Relaxed structures from a DFT study of the Ir2Si-terminated MnP-type IrSi(101) / 7.3 Cl atoms per nm² / Ir2Si-terminated MnP-type IrSi(101) junction

They can include metastable forms and reference structures, such as a clean host or a free molecule. Learned potentials proposed many of the starting structures, and made any amorphous part.

The stack (Cl6Ir72Si72), relaxed in r2SCAN under constraints:
150
Lattice="8.978 0 0 -3.537 9.0969 0 0 0 40" pbc="T T F"
Ir 0.856 2.078 6.511
Ir 5.336 2.075 6.5
Ir -0.323 5.111 6.511
Ir 4.157 5.107 6.5
Ir -1.502 8.143 6.511
Ir 2.978 8.139 6.5
Si 7.606 2.957 6.714
Si 6.427 5.989 6.714
Si 5.248 9.022 6.714
Si 3.153 1.226 7.238
Si 1.974 4.258 7.238
Si 0.795 7.29 7.238
Si 5.537 0.408 8.221
Si 4.358 3.44 8.221
Si 3.179 6.472 8.221
Si -0.095 1.709 8.745
Si -1.274 4.741 8.745
Si -2.452 7.773 8.745
Ir 6.655 2.587 8.947
Ir 5.476 5.62 8.947
Ir 4.297 8.652 8.947
Ir 2.175 2.591 8.959
Ir 0.996 5.623 8.959
Ir -0.183 8.656 8.959
Ir 0.958 0.372 10.652
Ir 5.456 0.376 10.664
Ir -0.221 3.405 10.652
Ir 4.277 3.408 10.664
Ir -1.4 6.437 10.652
Ir 3.098 6.441 10.664
Si 3.227 1.255 10.866
Si 2.048 4.287 10.866
Si 0.869 7.319 10.866
Si 6.574 2.556 11.39
Si 5.395 5.588 11.39
Si 4.216 8.62 11.39
Si -0.007 1.739 12.362
Si -1.201 4.768 12.359
Si -2.381 7.804 12.355
Si 3.317 3.038 12.932
Si 2.14 6.081 12.879
Si 0.971 9.088 12.879
Ir 2.295 0.878 13.106
Ir 6.786 0.886 13.094
Ir 1.095 3.934 13.11
Ir 5.577 3.913 13.113
Ir -0.091 6.943 13.104
Ir 4.42 6.962 13.091
Ir 4.439 1.587 14.788
Ir -0.073 1.695 14.789
Ir -1.297 4.713 14.784
Ir 3.164 4.859 14.787
Ir -2.463 7.799 14.785
Ir 2.013 7.76 14.781
Si 6.673 2.562 15.014
Si 5.481 5.642 15.008
Si 4.289 8.657 15.015
Si 2.209 0.856 15.58
Si 1.008 3.905 15.578
Si -0.2 6.912 15.574
Si 3.459 3.09 16.416
Si 2.193 6.129 16.581
Si 1.052 9.096 16.577
Si 7.989 1.349 17.022
Si 6.726 4.361 17.002
Si 5.587 7.428 17.009
Ir 1.247 2.249 17.21
Ir 5.733 2.164 17.205
Ir -0.006 5.254 17.215
Ir 4.51 5.304 17.201
Ir -1.16 8.296 17.226
Ir 3.338 8.295 17.208
Cl 5.126 2.101 19.507
Cl 1.539 2.853 19.507
Cl 3.979 5.108 19.507
Cl 0.2 5.847 19.507
Cl 2.723 8.125 19.507
Cl -0.896 8.909 19.507
Ir 1.246 2.249 21.803
Ir 5.733 2.164 21.808
Ir -0.006 5.255 21.798
Ir 4.51 5.304 21.812
Ir -1.16 8.296 21.787
Ir 3.338 8.295 21.805
Si 7.989 1.35 21.991
Si 6.726 4.362 22.011
Si 5.587 7.428 22.004
Si 4.589 -0.001 22.436
Si 2.193 6.129 22.432
Si 3.459 3.091 22.597
Si 2.209 0.856 23.433
Si 1.008 3.905 23.435
Si -0.2 6.913 23.439
Si 6.673 2.563 23.999
Si 5.481 5.642 24.005
Si 4.289 8.658 23.998
Ir 4.439 1.588 24.225
Ir -0.073 1.695 24.224
Ir -1.297 4.714 24.229
Ir 3.164 4.859 24.226
Ir -2.463 7.8 24.228
Ir 2.013 7.761 24.232
Ir 2.295 0.878 25.908
Ir 6.786 0.886 25.919
Ir 1.094 3.935 25.903
Ir 5.576 3.914 25.901
Ir -0.091 6.944 25.909
Ir 4.42 6.963 25.922
Si 3.317 3.039 26.081
Si 2.139 6.081 26.134
Si 0.971 9.089 26.134
Si -0.007 1.739 26.652
Si -1.202 4.768 26.654
Si -2.381 7.805 26.658
Si 6.573 2.556 27.623
Si 5.394 5.589 27.623
Si 4.215 8.621 27.623
Si 3.227 1.255 28.147
Si 2.048 4.288 28.147
Si 0.869 7.32 28.147
Ir 5.456 0.376 28.349
Ir 4.277 3.409 28.349
Ir 3.098 6.441 28.349
Ir 0.958 0.373 28.361
Ir -0.221 3.405 28.361
Ir -1.4 6.437 28.361
Ir 2.175 2.592 30.054
Ir 6.655 2.588 30.066
Ir 0.996 5.624 30.054
Ir 5.476 5.62 30.066
Ir -0.183 8.656 30.054
Ir 4.297 8.652 30.066
Si -0.095 1.709 30.268
Si -1.274 4.741 30.268
Si -2.453 7.774 30.268
Si 5.537 0.408 30.793
Si 4.358 3.44 30.793
Si 3.179 6.473 30.793
Si 3.153 1.226 31.775
Si 1.974 4.259 31.775
Si 0.795 7.291 31.775
Si 7.606 2.958 32.3
Si 6.427 5.99 32.3
Si 5.248 9.022 32.3
Ir 0.856 2.079 32.502
Ir 5.336 2.075 32.513
Ir -0.323 5.111 32.502
Ir 4.157 5.107 32.513
Ir -1.502 8.143 32.502
Ir 2.978 8.14 32.513

The stack (Cl6Ir72Si72), relaxed in r2SCAN under constraints:
150
Lattice="8.978 0 0 -3.537 9.0969 0 0 0 40" pbc="T T F"
Ir 0.856 2.078 6.511
Ir 5.336 2.075 6.5
Ir -0.323 5.111 6.511
Ir 4.157 5.107 6.5
Ir -1.502 8.143 6.511
Ir 2.978 8.139 6.5
Si 7.606 2.957 6.714
Si 6.427 5.989 6.714
Si 5.248 9.022 6.714
Si 3.153 1.226 7.238
Si 1.974 4.258 7.238
Si 0.795 7.29 7.238
Si 5.537 0.408 8.221
Si 4.358 3.44 8.221
Si 3.179 6.472 8.221
Si -0.095 1.709 8.745
Si -1.274 4.741 8.745
Si -2.452 7.773 8.745
Ir 6.655 2.587 8.947
Ir 5.476 5.62 8.947
Ir 4.297 8.652 8.947
Ir 2.175 2.591 8.959
Ir 0.996 5.623 8.959
Ir -0.183 8.656 8.959
Ir 0.958 0.372 10.652
Ir 5.456 0.376 10.664
Ir -0.221 3.405 10.652
Ir 4.277 3.408 10.664
Ir -1.4 6.437 10.652
Ir 3.098 6.441 10.664
Si 3.227 1.255 10.866
Si 2.048 4.287 10.866
Si 0.869 7.319 10.866
Si 6.574 2.556 11.39
Si 5.395 5.588 11.39
Si 4.216 8.62 11.39
Si -2.388 7.803 12.348
Si -0.006 1.741 12.359
Si -1.196 4.768 12.358
Si 3.32 3.031 12.935
Si 2.135 6.084 12.892
Si 0.974 9.091 12.875
Ir 2.294 0.87 13.103
Ir 6.785 0.888 13.093
Ir 1.108 3.934 13.111
Ir 5.58 3.904 13.115
Ir -0.099 6.954 13.11
Ir 4.411 6.962 13.089
Ir 4.444 1.564 14.794
Ir -0.075 1.715 14.787
Ir -1.277 4.695 14.781
Ir 3.177 4.853 14.799
Ir -2.49 7.811 14.77
Ir 1.995 7.797 14.796
Si 6.664 2.555 15.012
Si 5.496 5.634 14.992
Si 4.271 8.676 15.012
Si 2.214 0.845 15.57
Si 1.031 3.896 15.585
Si -0.198 6.907 15.574
Si 3.482 3.079 16.419
Si 4.559 0.01 16.648
Si 2.209 6.15 16.571
Si 8.029 1.327 17.023
Si 6.754 4.386 16.993
Si 5.54 7.414 16.962
Ir 1.273 2.222 17.211
Ir 5.748 2.162 17.195
Ir 0.021 5.241 17.216
Ir 4.539 5.272 17.21
Ir -1.187 8.262 17.205
Ir 3.33 8.315 17.232
Cl 2.013 2.242 19.468
Cl 6.282 2.492 19.531
Cl 0.598 5.315 19.505
Cl -1.597 7.922 19.533
Cl 4.084 5.096 19.559
Cl 2.668 8.171 19.597
Ir 1.351 2.101 21.833
Ir 4.66 5.175 21.848
Ir 5.868 2.154 21.86
Ir 0.141 5.144 21.854
Ir 3.407 8.194 21.853
Ir -1.067 8.254 21.87
Si -3.348 9.089 22.041
Si -0.859 3.002 22.103
Si -2.074 6.031 22.072
Si 3.659 1.309 22.416
Si 2.471 4.266 22.493
Si 1.199 7.337 22.645
Si 6.004 0.474 23.494
Si 4.879 3.51 23.491
Si 3.65 6.521 23.479
Si 0.41 1.741 24.053
Si -0.815 4.782 24.072
Si -1.984 7.862 24.052
Ir 2.686 2.619 24.268
Ir 7.17 2.605 24.295
Ir 1.504 5.563 24.265
Ir 5.957 5.722 24.284
Ir 4.756 8.701 24.277
Ir 0.237 8.852 24.271
Ir -0.899 6.513 25.95
Ir 1.433 0.432 25.971
Ir 5.923 0.45 25.961
Ir 0.27 3.454 25.975
Ir 4.78 3.463 25.955
Ir 3.573 6.482 25.953
Si 1.361 7.385 26.13
Si 3.707 1.326 26.19
Si 2.546 4.332 26.173
Si 7.069 2.613 26.716
Si 5.877 5.648 26.706
Si 4.687 8.675 26.705
Si 0.465 1.796 27.674
Si -0.714 4.828 27.674
Si -1.893 7.861 27.674
Si 4.99 0.065 28.199
Si 3.811 3.097 28.199
Si 2.632 6.129 28.199
Ir 2.762 0.943 28.401
Ir 7.26 0.947 28.412
Ir 1.583 3.976 28.401
Ir 6.081 3.979 28.412
Ir 0.404 7.008 28.401
Ir 4.902 7.012 28.412
Ir 0.384 1.764 30.117
Ir 4.864 1.761 30.106
Ir -0.795 4.797 30.117
Ir 3.685 4.793 30.106
Ir -1.974 7.829 30.117
Ir 2.506 7.825 30.106
Si 7.133 2.643 30.319
Si 5.954 5.675 30.319
Si 4.775 8.708 30.319
Si 2.68 0.912 30.844
Si 1.501 3.944 30.844
Si 0.322 6.976 30.844
Si 5.065 0.094 31.826
Si 3.886 3.126 31.826
Si 2.707 6.158 31.826
Si 8.411 1.395 32.351
Si 7.232 4.427 32.351
Si 6.053 7.459 32.351
Ir 1.703 2.277 32.565
Ir 6.182 2.273 32.553
Ir 0.524 5.309 32.565
Ir 5.003 5.306 32.553
Ir -0.655 8.342 32.565
Ir 3.824 8.338 32.553

The stack (Cl6Ir72Si72), relaxed in r2SCAN under constraints:
150
Lattice="8.978 0 0 -3.537 9.0969 0 0 0 40" pbc="T T F"
Ir 0.856 2.078 6.511
Ir 5.336 2.075 6.5
Ir -0.323 5.111 6.511
Ir 4.157 5.107 6.5
Ir -1.502 8.143 6.511
Ir 2.978 8.139 6.5
Si 7.606 2.957 6.714
Si 6.427 5.989 6.714
Si 5.248 9.022 6.714
Si 3.153 1.226 7.238
Si 1.974 4.258 7.238
Si 0.795 7.29 7.238
Si 5.537 0.408 8.221
Si 4.358 3.44 8.221
Si 3.179 6.472 8.221
Si -0.095 1.709 8.745
Si -1.274 4.741 8.745
Si -2.452 7.773 8.745
Ir 6.655 2.587 8.947
Ir 5.476 5.62 8.947
Ir 4.297 8.652 8.947
Ir 2.175 2.591 8.959
Ir 0.996 5.623 8.959
Ir -0.183 8.656 8.959
Ir 0.958 0.372 10.652
Ir 5.456 0.376 10.664
Ir -0.221 3.405 10.652
Ir 4.277 3.408 10.664
Ir -1.4 6.437 10.652
Ir 3.098 6.441 10.664
Si 3.227 1.255 10.866
Si 2.048 4.287 10.866
Si 0.869 7.319 10.866
Si 6.574 2.556 11.39
Si 5.395 5.588 11.39
Si 4.216 8.62 11.39
Si -0.022 1.737 12.36
Si -1.202 4.772 12.353
Si -2.365 7.804 12.359
Si 4.494 0.004 12.936
Si 3.319 3.05 12.882
Si 2.153 6.055 12.88
Ir 2.273 0.904 13.115
Ir 6.753 0.88 13.113
Ir 1.089 3.912 13.111
Ir 5.601 3.925 13.087
Ir -0.064 6.937 13.112
Ir 4.427 6.953 13.088
Ir -0.127 1.684 14.783
Ir 4.353 1.839 14.788
Ir 3.205 4.737 14.786
Ir -1.292 4.76 14.781
Ir 2.098 7.647 14.788
Ir -2.445 7.763 14.78
Si 6.658 2.609 15.007
Si 5.473 5.628 15.006
Si 4.314 8.631 15.009
Si 2.206 0.873 15.571
Si 0.997 3.876 15.577
Si -0.132 6.914 15.574
Si 4.643 0.057 16.421
Si 3.387 3.105 16.602
Si 2.244 6.067 16.604
Si 7.912 1.329 16.995
Si 6.771 4.387 16.992
Si 5.625 7.419 16.999
Ir 1.202 2.207 17.187
Ir 5.691 2.263 17.214
Ir 0.038 5.252 17.196
Ir 4.528 5.261 17.213
Ir 3.374 8.233 17.213
Ir -1.094 8.301 17.165
Cl 2.02 0.797 19.224
Cl 0.8 3.809 19.221
Cl -0.355 6.856 19.229
Cl 5.434 2.118 19.603
Cl 4.359 5.197 19.611
Cl 3.068 8.182 19.608
Ir 1.731 0.757 21.62
Ir 0.581 3.724 21.618
Ir 5.071 3.727 21.635
Ir -0.587 6.718 21.619
Ir 3.904 6.785 21.645
Ir 6.198 0.683 21.668
Si -0.522 1.569 21.831
Si -1.662 4.593 21.84
Si -2.804 7.659 21.84
Si 2.864 2.92 22.227
Si 1.722 5.881 22.229
Si 0.459 8.928 22.415
Si 5.236 2.069 23.261
Si 4.112 5.11 23.251
Si 2.899 8.113 23.263
Si 0.79 0.356 23.824
Si -0.364 3.358 23.826
Si -1.553 6.375 23.826
Ir 3.006 1.341 24.045
Ir 1.903 4.25 24.045
Ir 0.753 7.143 24.044
Ir 5.234 7.301 24.049
Ir 7.55 1.224 24.052
Ir 6.399 4.223 24.051
Ir 0.679 2.033 25.744
Ir 5.17 2.047 25.722
Ir -0.494 5.059 25.745
Ir 4.018 5.073 25.72
Ir -1.647 8.106 25.719
Ir 2.833 8.082 25.717
Si 0.611 8.981 25.895
Si 2.954 2.931 25.952
Si 1.788 5.935 25.951
Si 7.471 1.182 26.474
Si 6.309 4.214 26.479
Si 5.128 7.249 26.473
Si 0.891 0.365 27.442
Si -0.288 3.397 27.442
Si -1.467 6.43 27.442
Si 4.237 1.666 27.967
Si 3.058 4.698 27.967
Si 1.879 7.731 27.967
Ir 2.008 2.545 28.169
Ir 6.507 2.548 28.18
Ir 0.829 5.577 28.169
Ir 5.328 5.581 28.18
Ir -0.35 8.609 28.169
Ir 4.149 8.613 28.18
Ir 0.81 0.333 29.885
Ir 5.289 0.33 29.873
Ir -0.369 3.366 29.885
Ir 4.11 3.362 29.873
Ir -1.548 6.398 29.885
Ir 2.931 6.394 29.873
Si 7.559 1.212 30.087
Si 6.38 4.245 30.087
Si 5.201 7.277 30.087
Si 1.927 2.513 30.612
Si 0.748 5.546 30.612
Si -0.431 8.578 30.612
Si 4.311 1.695 31.594
Si 3.132 4.727 31.594
Si 1.953 7.76 31.594
Si 7.658 2.996 32.119
Si 6.479 6.028 32.119
Si 5.3 9.061 32.119
Ir 2.128 0.846 32.332
Ir 6.608 0.842 32.321
Ir 0.949 3.878 32.332
Ir 5.429 3.875 32.321
Ir -0.23 6.911 32.332
Ir 4.25 6.907 32.321

The stack (Cl6Ir73Si73), relaxed in r2SCAN under constraints:
152
Lattice="8.978 0 0 -3.537 9.0969 0 0 0 40" pbc="T T F"
Ir 0.856 2.078 6.511
Ir 5.336 2.075 6.5
Ir -0.323 5.111 6.511
Ir 4.157 5.107 6.5
Ir -1.502 8.143 6.511
Ir 2.978 8.139 6.5
Si 7.606 2.957 6.714
Si 6.427 5.989 6.714
Si 5.248 9.022 6.714
Si 3.153 1.226 7.238
Si 1.974 4.258 7.238
Si 0.795 7.29 7.238
Si 5.537 0.408 8.221
Si 4.358 3.44 8.221
Si 3.179 6.472 8.221
Si -0.095 1.709 8.745
Si -1.274 4.741 8.745
Si -2.452 7.773 8.745
Ir 6.655 2.587 8.947
Ir 5.476 5.62 8.947
Ir 4.297 8.652 8.947
Ir 2.175 2.591 8.959
Ir 0.996 5.623 8.959
Ir -0.183 8.656 8.959
Ir 0.958 0.372 10.652
Ir 5.456 0.376 10.664
Ir -0.221 3.405 10.652
Ir 4.277 3.408 10.664
Ir -1.4 6.437 10.652
Ir 3.098 6.441 10.664
Si 3.227 1.255 10.866
Si 2.048 4.287 10.866
Si 0.869 7.319 10.866
Si 6.574 2.556 11.39
Si 5.395 5.588 11.39
Si 4.216 8.62 11.39
Si -2.368 7.812 12.342
Si 0 1.746 12.367
Si -1.209 4.754 12.407
Si 3.319 3.059 12.949
Si 2.147 6.079 12.866
Si 0.942 9.067 12.856
Ir 2.298 0.912 13.09
Ir 6.788 0.908 13.081
Ir 5.605 3.901 13.145
Ir 1.06 3.957 13.129
Ir -0.114 6.864 13.116
Ir 4.43 6.96 13.075
Ir 2.007 7.802 14.707
Ir 4.458 1.543 14.764
Ir -0.033 1.687 14.808
Ir 3.169 4.869 14.757
Ir -2.464 7.879 14.752
Si 6.699 2.472 15.026
Ir -1.329 4.641 14.956
Si 5.502 5.705 14.965
Si 4.272 8.675 14.957
Si 2.252 0.889 15.565
Si 1.037 3.932 15.615
Si -0.216 6.897 15.553
Si 3.545 3.104 16.407
Si 2.158 6.194 16.512
Si 1.045 9.017 16.588
Si 6.366 4.212 16.975
Si 5.613 7.496 16.961
Si 8.061 1.331 17.075
Ir 4.409 5.494 17.114
Ir 5.756 1.938 17.171
Ir 1.319 2.275 17.215
Ir -1.155 8.3 17.188
Ir 3.341 8.269 17.218
Ir 0.156 5.372 17.287
Cl -1.582 4.54 18.843
Cl 1.866 3.057 19.44
Cl 5.203 2.098 19.49
Cl 4.286 5.718 19.521
Cl 0.935 6.187 19.525
Si 3.819 8.098 19.492
Cl -1.007 8.99 19.463
Ir -3.228 9.082 20.414
Ir 1.507 2.416 21.72
Ir 5.972 2.316 21.783
Ir 0.389 5.431 21.766
Ir -0.892 8.392 21.82
Ir 3.419 8.532 21.788
Si 8.229 1.519 21.898
Ir 4.919 5.212 21.854
Si 7.155 4.461 21.95
Si 5.65 7.452 22.048
Si 4.764 0.133 22.384
Si 3.677 3.162 22.407
Si 2.592 6.301 22.559
Si 2.407 0.994 23.399
Si 1.351 4.043 23.402
Si 0.089 7.021 23.443
Si 6.888 2.68 23.961
Si 5.847 5.688 24.012
Si 4.51 8.826 24.023
Ir 4.61 1.778 24.186
Ir 0.174 1.87 24.161
Ir -0.914 4.749 24.199
Ir 3.549 4.75 24.208
Ir -2.286 7.921 24.176
Ir 2.225 8.031 24.259
Ir 2.523 0.984 25.879
Ir 7.033 1.048 25.891
Ir 1.399 4.03 25.883
Ir 5.881 4.013 25.883
Ir 0.13 7.077 25.875
Ir 4.67 7.051 25.888
Si 2.399 6.197 26.041
Si 4.75 0.133 26.123
Si 3.593 3.132 26.106
Si 0.244 1.862 26.62
Si -0.914 4.883 26.624
Si -2.129 7.915 26.624
Si 6.835 2.671 27.596
Si 5.656 5.704 27.596
Si 4.477 8.736 27.596
Si 3.489 1.37 28.121
Si 2.31 4.403 28.121
Si 1.131 7.435 28.121
Ir 1.219 0.488 28.335
Ir 5.718 0.492 28.323
Ir 0.04 3.52 28.335
Ir 4.539 3.524 28.323
Ir -1.139 6.553 28.335
Ir 3.36 6.556 28.323
Ir 2.437 2.707 30.028
Ir 6.916 2.703 30.039
Ir 1.258 5.739 30.028
Ir 5.737 5.735 30.039
Ir 0.079 8.771 30.028
Ir 4.558 8.768 30.039
Si 0.167 1.824 30.242
Si -1.012 4.856 30.242
Si -2.191 7.889 30.242
Si 5.799 0.523 30.766
Si 4.62 3.555 30.766
Si 3.441 6.588 30.766
Si 3.414 1.341 31.749
Si 2.235 4.374 31.749
Si 1.056 7.406 31.749
Si 0.068 0.04 32.273
Si -1.111 3.073 32.273
Si -2.29 6.105 32.273
Ir 1.118 2.194 32.475
Ir 5.597 2.19 32.487
Ir -0.061 5.226 32.475
Ir 4.418 5.223 32.487
Ir -1.24 8.259 32.475
Ir 3.239 8.255 32.487

The stack (Cl6Ir72Si72), relaxed in r2SCAN under constraints:
150
Lattice="8.978 0 0 -3.537 9.0969 0 0 0 40" pbc="T T F"
Ir 0.856 2.078 6.511
Ir 5.336 2.075 6.5
Ir -0.323 5.111 6.511
Ir 4.157 5.107 6.5
Ir -1.502 8.143 6.511
Ir 2.978 8.139 6.5
Si 7.606 2.957 6.714
Si 6.427 5.989 6.714
Si 5.248 9.022 6.714
Si 3.153 1.226 7.238
Si 1.974 4.258 7.238
Si 0.795 7.29 7.238
Si 5.537 0.408 8.221
Si 4.358 3.44 8.221
Si 3.179 6.472 8.221
Si -0.095 1.709 8.745
Si -1.274 4.741 8.745
Si -2.452 7.773 8.745
Ir 6.655 2.587 8.947
Ir 5.476 5.62 8.947
Ir 4.297 8.652 8.947
Ir 2.175 2.591 8.959
Ir 0.996 5.623 8.959
Ir -0.183 8.656 8.959
Ir 0.958 0.372 10.652
Ir 5.456 0.376 10.664
Ir -0.221 3.405 10.652
Ir 4.277 3.408 10.664
Ir -1.4 6.437 10.652
Ir 3.098 6.441 10.664
Si 3.227 1.255 10.866
Si 2.048 4.287 10.866
Si 0.869 7.319 10.866
Si 6.574 2.556 11.39
Si 5.395 5.588 11.39
Si 4.216 8.62 11.39
Si 0.002 1.741 12.361
Si -1.203 4.767 12.367
Si -2.384 7.805 12.353
Si 2.135 6.085 12.874
Si 0.982 9.083 12.875
Si 3.315 3.044 12.954
Ir 2.314 0.874 13.107
Ir 6.794 0.898 13.082
Ir 1.084 3.943 13.122
Ir 5.567 3.92 13.122
Ir -0.103 6.94 13.106
Ir 4.43 6.946 13.083
Ir 4.497 1.552 14.792
Ir -0.064 1.681 14.78
Ir -1.332 4.715 14.794
Ir 3.147 4.908 14.791
Ir -2.472 7.808 14.78
Ir 2.036 7.768 14.757
Si 6.704 2.552 15.028
Si 5.468 5.664 15.026
Si 4.293 8.653 14.987
Si 2.263 0.841 15.556
Si 1.012 3.9 15.595
Si -0.184 6.917 15.554
Si 3.502 3.097 16.384
Si 2.171 6.156 16.636
Si 1.09 9.084 16.636
Si 8.038 1.291 17.024
Si 6.665 4.356 17.002
Si 5.603 7.45 17.045
Ir 5.807 2.085 17.217
Ir 1.309 2.197 17.154
Ir -0.008 5.271 17.174
Ir 4.467 5.372 17.21
Ir -1.12 8.286 17.18
Ir 3.321 8.26 17.292
Cl 0.552 3.732 19.147
Cl 2.287 0.969 19.189
Cl -0.097 6.944 19.201
Cl 3.939 5.053 19.564
Si 3.022 8.205 19.554
Cl 5.539 2.115 19.653
Cl 6.011 7.619 20.71
Ir 6.167 0.438 21.423
Ir 3.576 6.82 21.427
Ir 1.674 0.8 21.538
Ir 0.331 3.648 21.544
Ir -0.656 6.705 21.542
Ir 4.855 3.803 21.57
Si 8.317 1.501 21.737
Si 7.16 4.577 21.771
Si 2.685 2.882 22.13
Si 1.506 5.875 22.095
Si 0.351 8.896 22.317
Si 5.166 2.047 23.11
Si 3.88 5.105 23.212
Si 2.736 8.029 23.252
Si 0.717 0.245 23.676
Si -1.708 6.456 23.693
Si -0.634 3.287 23.757
Ir 7.445 1.008 23.931
Ir 1.71 4.225 23.935
Ir 2.895 1.308 23.957
Ir 6.177 4.383 23.951
Ir 0.607 7.123 23.985
Ir 4.973 7.217 24.027
Ir 0.513 1.967 25.626
Ir 5.061 2.04 25.599
Ir -1.825 8.082 25.616
Ir 3.846 4.95 25.657
Ir -0.672 5.049 25.652
Ir 2.616 8.118 25.677
Si 2.77 2.865 25.847
Si 0.412 8.975 25.793
Si 1.646 5.906 25.867
Si 7.313 1.151 26.37
Si 6.154 4.19 26.383
Si 4.941 7.207 26.384
Si 0.724 0.333 27.349
Si -0.455 3.366 27.349
Si -1.634 6.398 27.349
Si 4.07 1.634 27.873
Si 2.891 4.667 27.873
Si 1.712 7.699 27.873
Ir 1.841 2.513 28.075
Ir 6.34 2.517 28.087
Ir 0.662 5.545 28.075
Ir 5.161 5.549 28.087
Ir -0.517 8.578 28.075
Ir 3.982 8.581 28.087
Ir 0.643 0.302 29.792
Ir 5.122 0.298 29.78
Ir -0.536 3.334 29.792
Ir 3.943 3.33 29.78
Ir -1.715 6.366 29.792
Ir 2.764 6.363 29.78
Si 7.392 1.181 29.994
Si 6.213 4.213 29.994
Si 5.034 7.245 29.994
Si 1.76 2.482 30.518
Si 0.581 5.514 30.518
Si -0.598 8.546 30.518
Si 4.145 1.663 31.501
Si 2.966 4.696 31.501
Si 1.787 7.728 31.501
Si 7.491 2.964 32.026
Si 6.312 5.997 32.026
Si 5.133 9.029 32.026
Ir 1.962 0.815 32.239
Ir 6.441 0.811 32.228
Ir 0.783 3.847 32.239
Ir 5.262 3.843 32.228
Ir -0.396 6.879 32.239
Ir 4.083 6.875 32.228

The stack (Cl6Ir73Si73), relaxed in r2SCAN under constraints:
152
Lattice="8.978 0 0 -3.537 9.0969 0 0 0 40" pbc="T T F"
Ir 0.856 2.078 6.511
Ir 5.336 2.075 6.5
Ir -0.323 5.111 6.511
Ir 4.157 5.107 6.5
Ir -1.502 8.143 6.511
Ir 2.978 8.139 6.5
Si 7.606 2.957 6.714
Si 6.427 5.989 6.714
Si 5.248 9.022 6.714
Si 3.153 1.226 7.238
Si 1.974 4.258 7.238
Si 0.795 7.29 7.238
Si 5.537 0.408 8.221
Si 4.358 3.44 8.221
Si 3.179 6.472 8.221
Si -0.095 1.709 8.745
Si -1.274 4.741 8.745
Si -2.452 7.773 8.745
Ir 6.655 2.587 8.947
Ir 5.476 5.62 8.947
Ir 4.297 8.652 8.947
Ir 2.175 2.591 8.959
Ir 0.996 5.623 8.959
Ir -0.183 8.656 8.959
Ir 0.958 0.372 10.652
Ir 5.456 0.376 10.664
Ir -0.221 3.405 10.652
Ir 4.277 3.408 10.664
Ir -1.4 6.437 10.652
Ir 3.098 6.441 10.664
Si 3.227 1.255 10.866
Si 2.048 4.287 10.866
Si 0.869 7.319 10.866
Si 6.574 2.556 11.39
Si 5.395 5.588 11.39
Si 4.216 8.62 11.39
Si -0.027 1.741 12.347
Si -1.192 4.769 12.376
Si -2.378 7.798 12.374
Si 4.489 0.017 12.882
Si 3.32 3.027 12.861
Si 2.15 6.073 12.941
Ir 2.255 0.883 13.104
Ir 6.778 0.896 13.084
Ir 1.094 3.928 13.104
Ir 5.617 3.927 13.09
Ir 4.402 6.94 13.124
Ir -0.075 6.952 13.109
Ir 4.36 1.738 14.761
Ir -0.11 1.75 14.766
Ir 3.288 4.569 14.76
Ir -1.275 4.735 14.844
Ir -2.461 7.689 14.811
Ir 1.996 7.921 14.792
Si 6.639 2.586 14.989
Si 4.333 8.68 14.995
Si 5.46 5.579 15.064
Si -0.149 6.999 15.545
Si 2.156 0.871 15.555
Si 1.06 3.892 15.567
Si 2.336 6.096 16.362
Si 4.525 0.102 16.564
Si 3.403 3.053 16.639
Si 7.937 1.399 16.98
Si 6.765 4.307 17.037
Ir 0.188 5.384 17.135
Si 5.523 7.423 17.074
Ir 1.192 2.242 17.201
Ir 5.676 2.225 17.201
Ir -1.166 8.324 17.219
Ir 3.341 8.404 17.181
Ir 4.49 5.227 17.272
Ir -2.102 6.008 18.537
Cl 2.39 0.157 19.42
Cl 0.764 3.006 19.45
Cl 0.278 6.29 19.359
Cl 5.065 1.995 19.528
Cl 3.007 8.179 19.523
Cl 3.385 5.02 19.551
Si 6.411 4.922 20.55
Ir 5.591 2.859 21.69
Ir 4.263 5.67 21.72
Ir 1.086 2.635 21.825
Ir -0.475 5.887 21.805
Ir 3.115 8.807 21.783
Ir -1.363 8.888 21.814
Si -0.113 0.577 21.991
Si -2.615 6.873 22.018
Si -1.084 3.602 22.05
Si 3.407 1.903 22.376
Si 0.876 8.02 22.368
Si 2.012 4.891 22.598
Si 5.703 1.101 23.409
Si 4.574 4.122 23.449
Si 3.234 7.132 23.384
Si 0.111 2.34 24.017
Si -1.279 5.448 24
Si -2.303 8.514 24.021
Ir 7.954 0.222 24.222
Ir 3.515 0.267 24.219
Ir 2.412 3.129 24.217
Ir 6.858 3.196 24.2
Ir 1.024 6.434 24.169
Ir 5.47 6.431 24.207
Ir 1.1 1.054 25.916
Ir 5.602 1.06 25.902
Ir -0.065 4.096 25.875
Ir 4.458 4.08 25.884
Ir -1.294 7.128 25.885
Ir 3.169 7.143 25.887
Si 2.195 4.972 26.042
Si 3.387 1.931 26.132
Si 0.98 8.021 26.114
Si 7.886 0.209 26.648
Si 6.717 3.24 26.633
Si 5.498 6.279 26.633
Si 0.112 2.425 27.605
Si -1.067 5.458 27.605
Si -2.246 8.49 27.605
Si 4.637 0.694 28.13
Si 3.458 3.726 28.13
Si 2.279 6.759 28.13
Ir 2.409 1.573 28.332
Ir 6.907 1.577 28.343
Ir 1.23 4.605 28.332
Ir 5.728 4.609 28.343
Ir 0.051 7.638 28.332
Ir 4.549 7.641 28.343
Ir 0.031 2.394 30.048
Ir 4.511 2.39 30.037
Ir -1.148 5.426 30.048
Ir 3.332 5.423 30.037
Ir -2.327 8.459 30.048
Ir 2.153 8.455 30.037
Si 7.959 0.24 30.25
Si 6.78 3.273 30.25
Si 5.601 6.305 30.25
Si 2.328 1.541 30.775
Si 1.149 4.574 30.775
Si -0.03 7.606 30.775
Si 4.712 0.723 31.757
Si 3.533 3.755 31.757
Si 2.354 6.788 31.757
Si 8.058 2.024 32.282
Si 6.879 5.056 32.282
Si 5.7 8.089 32.282
Ir 1.35 2.907 32.495
Ir 5.829 2.903 32.484
Ir 0.171 5.939 32.495
Ir 4.65 5.935 32.484
Ir -1.008 8.971 32.495
Ir 3.471 8.968 32.484
